Relaxed surfaces of Tb5Ag2Sb (I4/mcm)

Miller indices refer to the conventional cell with roughly a = 8.1 Å, c = 13.0 Å. A slab's termination, or an adsorbate's site, needn't be the most stable one. Unless it was free, the lattice is the bulk crystal's, which may come from another functional.

A (001) slab (8 Ag, 4 Sb and 20 Tb atoms), relaxed in r2SCAN+rVV10 with the first 16 atoms held:
32
Lattice="8.0557 0 0 0 8.0557 0 0 0 27.0343" pbc="T T F"
Tb 0 0 10.937
Ag 5.103 1.076 10.937
Ag 1.076 2.952 10.937
Tb 4.028 4.028 10.937
Ag 6.98 5.103 10.937
Ag 2.952 6.98 10.937
Tb 2.78 1.248 12.851
Tb 6.807 2.78 12.851
Tb 1.248 5.276 12.851
Tb 5.276 6.807 12.851
Sb 0 0 14.183
Sb 4.028 4.028 14.183
Tb 5.276 1.248 15.516
Tb 1.248 2.78 15.516
Tb 6.807 5.276 15.516
Tb 2.78 6.807 15.516
Sb 0 0 7.869
Sb 4.028 4.028 7.869
Tb 2.632 1.396 8.975
Tb 6.66 2.632 8.975
Tb 1.396 5.424 8.975
Tb 5.424 6.66 8.975
Tb 0 0 17.359
Tb 4.028 4.028 17.359
Ag 2.982 1.046 17.495
Ag 7.009 2.982 17.495
Ag 1.046 5.074 17.495
Ag 5.074 7.009 17.495
Tb 5.385 1.358 19.255
Tb 1.358 2.67 19.255
Tb 6.698 5.385 19.255
Tb 2.67 6.698 19.255

A (001) slab (16 Ag, 8 Sb and 40 Tb atoms), relaxed in r2SCAN+rVV10:
64
Lattice="8.0557 0 0 0 16.1114 0 0 0 28.367" pbc="T T F"
Sb 8.05 0.044 7.862
Sb 4.022 3.984 7.862
Tb 2.617 1.394 8.953
Tb 6.644 2.633 8.953
Tb 5.326 6.564 9.041
Tb 1.298 13.575 9.041
Tb 1.448 5.298 9.066
Tb 2.639 9.423 9.121
Tb 6.667 10.716 9.121
Tb 5.475 14.841 9.066
Ag 5.054 9.081 10.828
Ag 1.026 11.058 10.828
Ag 7.043 5.061 10.873
Ag 2.954 7.02 10.873
Ag 6.982 13.12 10.873
Ag 3.015 15.078 10.873
Tb 0.005 0.093 11.013
Ag 5.084 1.039 10.954
Ag 1.056 2.989 10.954
Tb 4.033 3.935 11.013
Tb 8.025 7.992 10.97
Tb 3.997 12.147 10.97
Tb 5.26 6.807 12.795
Tb 2.75 9.349 12.815
Tb 6.778 10.79 12.815
Tb 1.232 13.333 12.795
Tb 2.765 1.211 12.867
Tb 6.793 2.817 12.867
Tb 1.299 5.334 12.86
Tb 5.327 14.805 12.86
Sb 4.028 4.053 14.183
Sb 0 8.083 14.183
Sb 4.028 12.056 14.183
Sb 0 16.087 14.183
Tb 5.29 1.211 15.5
Tb 1.262 2.817 15.5
Tb 6.756 5.334 15.507
Tb 2.729 14.805 15.507
Tb 2.796 6.807 15.572
Tb 5.306 9.349 15.552
Tb 1.278 10.79 15.552
Tb 6.824 13.333 15.572
Tb 8.051 0.093 17.354
Ag 2.972 1.039 17.413
Ag 7 2.989 17.413
Tb 4.023 3.935 17.354
Tb 0.03 7.992 17.397
Tb 4.058 12.147 17.397
Ag 1.012 5.061 17.494
Ag 5.102 7.02 17.494
Ag 3.002 9.081 17.539
Ag 7.03 11.058 17.539
Ag 1.074 13.12 17.494
Ag 5.04 15.078 17.494
Tb 5.416 9.423 19.246
Tb 1.388 10.716 19.246
Tb 6.608 5.298 19.301
Tb 2.73 6.564 19.326
Tb 6.758 13.575 19.326
Tb 2.58 14.841 19.301
Tb 5.439 1.394 19.413
Tb 1.411 2.633 19.413
Sb 0.006 0.044 20.505
Sb 4.034 3.984 20.505

A (100) slab (12 Ag, 6 Sb and 30 Tb atoms), relaxed in r2SCAN+rVV10:
48
Lattice="8.0557 0 0 0 12.987 0 0 0 25.9323" pbc="T T F"
Ag 4.903 0 7.935
Tb 2.62 2.003 7.919
Tb 5.435 4.49 7.919
Ag 3.153 6.493 7.935
Tb 5.435 8.497 7.919
Tb 2.62 10.984 7.919
Tb 7.814 0 8.66
Tb 0.242 6.493 8.66
Sb 0 3.247 9.015
Sb 0 9.74 9.015
Ag 2.804 0 10.005
Ag 5.251 6.493 10.005
Tb 5.225 1.888 10.244
Tb 2.83 4.605 10.244
Tb 2.83 8.382 10.244
Tb 5.225 11.098 10.244
Tb 1.224 1.885 11.676
Tb 6.832 4.609 11.676
Tb 6.832 8.378 11.676
Tb 1.224 11.102 11.676
Ag 6.958 0 11.852
Ag 1.098 6.493 11.852
Tb 4.028 0 12.966
Sb 4.028 3.247 12.966
Tb 4.028 6.493 12.966
Sb 4.028 9.74 12.966
Ag 1.098 0 14.08
Ag 6.958 6.493 14.08
Tb 6.832 1.885 14.257
Tb 1.224 4.609 14.257
Tb 1.224 8.378 14.257
Tb 6.832 11.102 14.257
Tb 2.83 1.888 15.688
Tb 5.225 4.605 15.688
Tb 5.225 8.382 15.688
Tb 2.83 11.098 15.688
Ag 5.251 0 15.928
Ag 2.804 6.493 15.928
Sb 0 3.247 16.917
Sb 0 9.74 16.917
Tb 0.242 0 17.273
Tb 7.814 6.493 17.273
Ag 3.153 0 17.997
Tb 5.435 2.003 18.014
Tb 2.62 4.49 18.014
Ag 4.903 6.493 17.997
Tb 2.62 8.497 18.014
Tb 5.435 10.984 18.014

A (102) slab (20 Ag, 10 Sb and 50 Tb atoms), relaxed in r2SCAN+rVV10:
80
Lattice="8.0557 0 0 0 20.6939 0 0 0 26.9047" pbc="T T F"
Ag 1.268 1.473 7.771
Ag 6.788 11.82 7.771
Tb 6.738 8.76 7.893
Tb 1.318 19.107 7.893
Tb 2.746 4.159 8.237
Tb 5.31 14.506 8.237
Sb 0.07 6.013 8.45
Sb 7.986 16.36 8.45
Tb 4.198 0.961 8.499
Tb 3.858 11.308 8.499
Tb 2.633 7.827 8.745
Tb 5.423 18.174 8.745
Ag 7.074 0.058 8.991
Tb 6.961 3.11 9.013
Ag 0.981 10.405 8.991
Tb 1.094 13.457 9.013
Tb 5.3 5.902 10.181
Ag 5.006 8.962 10.192
Tb 2.755 16.249 10.181
Ag 3.049 19.309 10.192
Tb 1.332 1.164 10.628
Tb 6.724 11.511 10.628
Sb 4.082 2.959 10.925
Sb 3.974 13.306 10.925
Tb 8.009 8.122 10.989
Tb 0.047 18.469 10.989
Tb 1.292 4.753 11.18
Tb 6.763 15.1 11.18
Ag 2.921 7.3 11.614
Tb 2.69 10.298 11.607
Ag 5.134 17.647 11.614
Tb 5.365 20.645 11.607
Tb 6.821 2.855 12.695
Tb 1.234 13.202 12.695
Ag 6.974 5.85 12.777
Ag 1.082 16.197 12.777
Tb 5.218 8.374 13.177
Tb 2.838 18.721 13.177
Tb 4.028 5.014 13.452
Sb 7.98 10.188 13.452
Tb 4.028 15.361 13.452
Sb 0.076 20.535 13.452
Tb 2.838 1.655 13.728
Tb 5.218 12.002 13.728
Ag 1.082 4.178 14.128
Ag 6.974 14.525 14.128
Tb 1.234 7.174 14.21
Tb 6.821 17.52 14.21
Ag 5.134 2.728 15.291
Tb 2.69 10.078 15.297
Ag 2.921 13.075 15.291
Tb 5.365 20.425 15.297
Tb 6.763 5.276 15.725
Tb 1.292 15.623 15.725
Tb 0.047 1.907 15.916
Tb 8.009 12.254 15.916
Sb 3.974 7.069 15.979
Sb 4.082 17.416 15.979
Tb 6.724 8.865 16.277
Tb 1.332 19.212 16.277
Ag 3.049 1.067 16.713
Tb 2.755 4.127 16.724
Ag 5.006 11.414 16.713
Tb 5.3 14.474 16.724
Tb 1.094 6.919 17.892
Ag 0.981 9.971 17.914
Tb 6.961 17.266 17.892
Ag 7.074 20.318 17.914
Tb 5.423 2.201 18.16
Tb 2.633 12.548 18.16
Tb 3.858 9.068 18.405
Tb 4.198 19.415 18.405
Sb 7.986 4.016 18.455
Sb 0.07 14.363 18.455
Tb 5.31 5.87 18.668
Tb 2.746 16.217 18.668
Tb 1.318 1.269 19.011
Tb 6.738 11.616 19.011
Ag 6.788 8.556 19.134
Ag 1.268 18.903 19.134

A (112) slab (12 Ag, 6 Sb and 30 Tb atoms), relaxed in r2SCAN+rVV10:
48
Lattice="8.6379 0 0 0 11.3925 0 0 0 28.2264" pbc="T T F"
Tb 0.067 11.32 7.888
Tb 1.765 2.936 8.459
Ag 7.511 2.639 8.577
Tb 5.059 1.06 8.69
Tb 5.194 4.665 8.692
Ag 6.748 10.065 9.749
Sb 2.459 5.767 9.84
Tb 0.617 8.394 9.799
Ag 6.624 7.049 9.887
Sb 2.372 11.349 9.876
Tb 4.095 8.588 10.001
Tb 8.185 4.614 10.938
Tb 8.157 1.134 11.049
Ag 5.711 2.851 10.958
Tb 2.75 2.879 11.546
Tb 4.92 5.724 12.035
Tb 4.874 11.385 11.984
Tb 7.006 8.573 12.436
Tb 1.52 6.795 12.821
Tb 1.521 10.304 12.837
Ag 3.985 8.556 12.984
Tb 5.607 2.875 14.043
Sb 7.322 0.036 14.113
Ag 3.003 1.32 14.113
Ag 3.003 4.401 14.113
Sb 7.322 5.691 14.113
Tb 0.399 2.875 14.183
Ag 2.022 8.556 15.243
Tb 4.486 6.795 15.405
Tb 4.486 10.304 15.39
Tb 7.638 8.573 15.791
Tb 1.087 5.724 16.191
Tb 1.133 11.385 16.243
Tb 3.256 2.879 16.681
Tb 6.488 1.134 17.178
Ag 0.296 2.851 17.268
Tb 6.459 4.614 17.288
Tb 1.912 8.588 18.225
Ag 8.02 7.049 18.339
Sb 3.548 5.767 18.387
Tb 5.39 8.394 18.427
Sb 3.634 11.349 18.351
Ag 7.896 10.065 18.477
Tb 0.948 1.06 19.536
Tb 0.812 4.665 19.535
Ag 7.133 2.639 19.649
Tb 4.242 2.936 19.767
Tb 5.939 11.32 20.339

A (114) slab (16 Ag, 8 Sb and 40 Tb atoms), relaxed in r2SCAN+rVV10:
64
Lattice="11.3925 0 0 5.6962 13.1131 0 0 0 26.6629" pbc="T T F"
Tb 8.552 3.273 8.043
Ag 2.865 6.349 7.961
Ag 8.545 6.15 8.519
Tb 14.243 9.427 8.66
Tb 0.864 1.291 8.91
Tb 4.839 1.292 8.905
Tb 5.526 5.042 9.047
Tb 11.571 5.052 9.044
Sb 5.546 11.328 9.083
Sb 11.543 11.326 9.082
Tb 6.652 8.309 9.407
Tb 10.432 8.314 9.406
Ag 2.852 3.672 9.519
Tb 14.24 12.94 9.784
Ag 7.011 2.486 10.331
Ag 10.083 2.488 10.337
Tb 8.541 11.212 10.563
Tb 14.242 6.714 10.701
Ag 2.851 1.08 11.092
Tb 8.546 4.995 11.247
Tb 4.584 9.685 11.691
Tb 12.504 9.682 11.691
Sb 5.753 6.492 11.978
Sb 11.338 6.492 11.976
Tb 11.333 13.04 11.972
Tb 5.754 13.05 11.974
Tb 4.627 3.395 12.06
Tb 12.468 3.4 12.06
Tb 8.543 8.19 12.487
Ag 14.24 12.004 12.604
Tb 8.538 1.912 12.78
Ag 7.092 10.641 13.331
Ag 9.997 10.636 13.332
Tb 2.854 6.252 13.883
Ag 14.241 9.274 14.059
Tb 8.546 13.087 14.176
Tb 6.765 4.769 14.602
Tb 10.317 4.764 14.603
Sb 5.639 1.672 14.685
Sb 11.447 1.672 14.687
Tb 5.755 8.238 14.691
Tb 11.335 8.227 14.689
Tb 12.505 11.592 14.972
Tb 15.977 11.595 14.972
Tb 2.846 3.169 15.416
Ag 8.541 7.084 15.571
Tb 8.543 1.451 15.961
Tb 8.547 10.065 16.1
Ag 4.382 5.678 16.332
Ag 12.702 5.676 16.326
Tb 14.241 8.337 16.879
Ag 8.541 4.492 17.144
Tb 6.657 12.964 17.257
Tb 10.436 12.969 17.256
Tb 5.867 3.122 17.616
Tb 11.214 3.112 17.619
Sb 11.543 9.95 17.58
Sb 5.546 9.952 17.581
Tb 6.553 6.872 17.758
Tb 10.528 6.873 17.753
Tb 14.239 11.85 18.003
Ag 2.847 2.014 18.144
Tb 2.841 4.892 18.62
Ag 8.527 1.816 18.702

A (310) slab (20 Ag, 10 Sb and 50 Tb atoms), relaxed in r2SCAN+rVV10:
80
Lattice="12.987 0 0 -6.4935 12.7372 0 0 0 26.7567" pbc="T T F"
Ag 0 2.544 7.853
Tb 4.678 3.003 8.025
Tb 8.309 3.003 8.025
Tb 4.477 7.238 8.046
Tb 8.51 7.238 8.046
Tb 0 10.28 8.047
Ag 0 7.173 8.247
Tb 6.493 10.219 8.208
Sb -3.283 10.207 8.301
Sb 3.283 10.207 8.301
Ag 6.493 0.653 8.482
Tb 1.96 0.422 8.705
Tb 11.027 0.422 8.705
Ag 6.493 5.137 8.785
Tb -1.857 4.794 8.899
Tb 1.857 4.794 8.899
Ag 6.493 7.774 10.128
Tb -1.901 8.018 10.367
Tb 1.901 8.018 10.367
Tb -1.888 12.186 10.506
Tb 1.888 12.186 10.506
Ag 6.493 12.144 10.699
Tb 0 2.54 10.83
Tb 6.493 2.502 10.943
Sb 3.261 2.561 10.856
Sb 9.726 2.561 10.856
Ag 0 5.718 10.996
Tb 4.598 5.581 11.093
Tb 8.389 5.581 11.093
Tb -4.616 9.896 11.281
Tb 4.616 9.896 11.281
Ag 0 10.099 11.358
Ag 6.493 0.05 12.802
Tb 1.93 0.32 12.834
Tb 11.057 0.32 12.834
Tb -1.934 4.625 13.085
Tb 1.934 4.625 13.085
Ag 6.493 4.493 13.301
Sb -3.261 7.642 13.378
Tb 0 7.642 13.378
Sb 3.261 7.642 13.378
Tb 6.493 7.642 13.378
Ag 6.493 10.791 13.456
Tb -1.934 10.659 13.672
Tb 1.934 10.659 13.672
Tb 4.564 2.227 13.923
Tb 8.423 2.227 13.923
Ag 0 2.498 13.955
Ag 0 5.186 15.398
Tb 4.616 5.389 15.475
Tb 8.371 5.389 15.475
Tb -4.598 9.703 15.664
Tb 4.598 9.703 15.664
Tb 0 0.045 15.814
Ag 0 9.566 15.76
Tb 6.493 0.007 15.927
Sb -3.261 12.723 15.901
Sb 3.261 12.723 15.901
Ag 6.493 3.141 16.057
Tb 1.888 3.099 16.25
Tb 11.099 3.099 16.25
Tb -1.901 7.266 16.39
Tb 1.901 7.266 16.39
Ag 6.493 7.511 16.628
Tb -1.857 10.491 17.857
Tb 1.857 10.491 17.857
Ag 6.493 10.148 17.972
Tb 4.534 2.126 18.052
Tb 8.453 2.126 18.052
Ag 0 1.895 18.274
Sb 3.283 5.077 18.455
Tb 6.493 5.065 18.549
Sb 9.704 5.077 18.455
Ag 0 8.112 18.51
Tb 0 5.005 18.709
Tb 4.477 8.046 18.711
Tb 8.51 8.046 18.711
Tb -4.678 12.282 18.731
Tb 4.678 12.282 18.731
Ag 6.493 0.003 18.903

A (213) slab (16 Ag, 8 Sb and 40 Tb atoms), relaxed in r2SCAN+rVV10 with the first 29 atoms held:
64
Lattice="8.6379 0 0 3.7564 17.617 0 0 0 25.7643" pbc="T T F"
Sb 2.441 5.005 11.151
Tb 8.199 0.223 11.254
Ag 6.76 6.292 11.474
Ag 5.757 1.964 11.568
Tb 5.321 11.887 11.575
Tb 10.791 13.705 11.586
Tb 9.363 7.783 11.781
Tb 8.638 16.576 11.844
Tb 4.157 7.752 11.907
Tb 2.729 1.831 12.101
Tb 8.199 3.648 12.113
Ag 7.763 13.571 12.119
Ag 6.76 9.243 12.213
Tb 5.321 15.312 12.433
Sb 2.441 10.53 12.536
Tb 4.881 4.485 13.228
Sb 11.079 16.056 13.921
Tb 8.199 11.274 14.024
Ag 6.76 17.343 14.243
Tb 1.564 5.321 14.344
Ag 5.757 13.015 14.337
Tb 7.034 7.138 14.355
Tb 5.606 1.217 14.55
Tb 4.881 10.01 14.613
Tb 0.4 1.186 14.676
Ag 4.006 7.005 14.888
Tb 11.366 12.882 14.87
Tb 8.199 14.699 14.882
Ag 3.003 2.677 14.983
Tb 3.946 17.583 7.914
Sb 6.143 11.606 8.491
Tb 3.287 6.685 8.554
Tb 2.203 2.822 8.84
Ag 10.441 12.891 8.829
Tb 5.286 0.784 8.937
Ag 9.556 8.42 8.894
Tb 8.705 5.504 9.068
Tb 4.463 14.224 9.084
Ag 7.855 2.47 9.306
Tb 6.433 8.452 9.339
Tb 7.863 14.328 9.26
Ag 10.577 15.837 9.347
Tb 3.351 10.249 9.365
Tb 5.366 4.296 9.76
Sb 6.251 17.061 9.763
Tb 8.625 11.004 10.355
Sb 7.346 3.964 15.258
Tb 10.177 8.729 15.358
Tb 4.9 15.557 16.099
Tb 4.52 4.695 16.685
Sb 7.324 9.504 16.742
Ag 3.095 10.802 16.967
Tb 3.354 0.472 17.122
Ag 2.06 6.338 17.101
Tb 10.187 16.322 17.096
Tb 5.719 12.272 17.193
Tb 1.076 3.428 17.337
Tb 9.063 12.218 17.352
Tb 7.703 6.265 17.526
Ag 0.234 0.514 17.556
Tb 4.52 8.192 17.555
Ag 3.067 13.669 17.627
Tb 6.52 2.265 17.879
Sb 7.418 14.916 17.959

A (103) slab (12 Ag, 6 Sb and 30 Tb atoms), relaxed in r2SCAN+rVV10 with the first 19 atoms held:
48
Lattice="8.0557 0 0 -4.0278 13.7178 0 0 0 27.1035" pbc="T T F"
Tb 5.276 4.142 11.503
Sb 4.028 1.063 11.645
Tb 1.248 11.701 11.787
Ag 5.103 7.095 12.089
Tb 1.248 2.793 12.228
Tb 0 6.148 12.598
Tb -1.248 9.502 12.969
Ag 2.952 5.2 13.108
Tb 6.807 0.594 13.41
Sb 4.028 11.232 13.552
Tb 2.78 8.153 13.694
Ag 6.98 3.547 13.996
Tb -1.248 12.963 14.135
Tb 4.028 2.6 14.505
Tb 5.276 5.954 14.875
Ag 1.076 1.652 15.014
Tb 1.248 10.764 15.317
Sb 0 7.684 15.458
Tb 1.248 4.605 15.6
Tb -2.761 10.969 7.942
Ag 1.221 0.245 8.324
Tb 1.384 9.912 8.56
Tb 0.123 13.287 8.848
Ag 2.985 12.329 9.24
Tb 2.693 2.779 9.265
Tb -1.358 7.489 9.648
Tb 6.904 1.614 9.834
Sb 0.041 4.589 9.767
Ag -1.026 10.57 10.135
Tb 2.662 6.383 10.293
Tb 4.024 9.663 10.782
Tb -2.736 13.067 11.063
Ag 1.057 8.721 11.179
Ag 5.065 0.039 15.906
Tb -2.738 9.387 16.075
Tb 4.042 12.784 16.34
Tb 6.701 2.363 16.9
Ag -1.015 11.893 16.998
Sb 4.065 4.165 17.336
Tb 2.884 7.127 17.278
Tb 2.593 1.301 17.542
Ag 2.993 10.154 17.84
Tb -1.347 5.997 17.852
Tb 0.143 9.232 18.203
Tb 1.395 12.666 18.579
Ag 5.245 8.529 18.802
Sb -0.04 0.588 19.126
Tb -2.765 11.548 19.258

A (213) slab (32 Ag, 16 Sb and 80 Tb atoms), relaxed in r2SCAN+rVV10:
128
Lattice="17.2757 0 0 3.7564 17.617 0 0 0 26.4566" pbc="T T F"
Tb 3.917 17.566 7.924
Tb 3.228 6.703 8.54
Sb 6.083 11.624 8.492
Sb 14.703 11.728 8.51
Tb 11.929 6.686 8.57
Ag 10.425 12.917 8.826
Ag 19.021 12.916 8.807
Tb 5.237 0.794 8.869
Tb 2.149 2.812 8.876
Ag 18.155 8.437 8.908
Tb 13.859 0.741 9.025
Tb 10.692 2.739 8.954
Ag 9.572 8.436 8.961
Tb 17.303 5.524 9.057
Tb 8.731 5.576 9.146
Tb 4.414 14.226 9.141
Tb 13.055 14.368 9.143
Tb 7.779 14.306 9.221
Ag 16.436 2.468 9.288
Ag 7.692 2.645 9.31
Tb 6.406 8.477 9.279
Tb 15.037 8.513 9.275
Tb 3.316 10.281 9.348
Tb 11.975 10.284 9.349
Tb 16.457 14.375 9.306
Ag 19.191 15.837 9.389
Ag 10.387 15.775 9.521
Tb 13.931 4.243 9.784
Tb 5.268 4.313 9.754
Sb 6.222 17.067 9.789
Sb 14.818 17.064 9.765
Tb 8.586 11.004 10.306
Tb 17.194 11.014 10.306
Tb 8.21 0.262 11.058
Tb 16.816 0.241 11.244
Sb 2.41 5.025 11.199
Sb 11.069 5.013 11.226
Ag 6.771 6.332 11.421
Ag 15.365 6.348 11.373
Ag 5.735 1.948 11.544
Ag 14.411 1.95 11.627
Tb 5.295 11.914 11.623
Tb 13.904 11.921 11.645
Tb 10.726 13.648 11.61
Tb 19.349 13.652 11.601
Tb 4.143 7.748 11.84
Tb 17.984 7.774 11.804
Tb 9.367 7.816 11.869
Tb 12.786 7.775 11.865
Tb 17.306 16.54 11.936
Tb 8.636 16.578 11.862
Tb 16.829 3.702 12.044
Tb 2.737 1.825 12.114
Tb 11.417 1.813 12.097
Tb 8.214 3.647 12.052
Ag 7.718 13.559 12.067
Ag 16.349 13.563 12.111
Ag 6.736 9.233 12.157
Ag 15.389 9.232 12.158
Sb 2.407 10.526 12.477
Sb 11.064 10.525 12.524
Tb 5.277 15.331 12.495
Tb 13.885 15.334 12.474
Tb 4.887 4.45 13.206
Tb 13.513 4.519 13.25
Sb 11.093 16.061 13.933
Tb 8.272 11.252 13.983
Tb 16.88 11.255 13.961
Sb 19.751 16.06 13.98
Tb 15.664 7.144 14.343
Ag 5.808 13.024 14.346
Ag 6.768 17.354 14.299
Ag 15.421 17.353 14.299
Tb 1.572 5.267 14.413
Tb 10.186 5.322 14.405
Tb 6.984 7.156 14.359
Ag 14.44 13.028 14.39
Tb 4.851 10.046 14.521
Tb 5.615 1.194 14.591
Tb 9.034 1.153 14.587
Tb 14.258 1.221 14.617
Tb 13.522 10.008 14.594
Tb 0.417 1.195 14.653
Ag 3.99 7.019 14.83
Tb 11.431 12.938 14.846
Tb 8.253 14.665 14.811
Tb 16.862 14.673 14.834
Ag 12.666 7.021 14.913
Tb 2.808 12.934 14.855
Ag 11.63 2.637 15.036
Ag 3.036 2.621 15.084
Sb 7.332 3.956 15.23
Tb 18.86 8.728 15.213
Sb 15.991 3.944 15.257
Tb 10.191 8.707 15.399
Tb 4.964 15.572 16.151
Tb 13.571 15.582 16.151
Tb 4.47 4.727 16.672
Tb 13.133 4.656 16.702
Sb 7.339 9.522 16.692
Sb 15.935 9.519 16.667
Ag 11.77 10.811 16.936
Ag 10.709 6.324 17.147
Ag 2.966 10.749 17.068
Tb 10.182 16.302 17.108
Tb 18.841 16.305 17.109
Tb 3.364 0.456 17.181
Tb 11.995 0.492 17.178
Ag 1.965 6.501 17.169
Tb 5.7 12.211 17.151
Tb 14.378 12.28 17.235
Tb 9.669 3.393 17.311
Tb 9.102 12.218 17.313
Tb 17.743 12.36 17.315
Tb 1.098 3.445 17.399
Tb 4.542 8.228 17.432
Ag 0.246 0.533 17.548
Ag 8.829 0.533 17.496
Tb 7.708 6.23 17.502
Tb 16.252 6.157 17.581
Tb 13.163 8.175 17.587
Ag 3.136 13.67 17.65
Ag 11.732 13.67 17.63
Tb 6.471 2.283 17.886
Tb 15.172 2.266 17.916
Sb 7.455 14.859 17.946
Sb 16.074 14.962 17.964
Tb 18.24 9.02 18.533
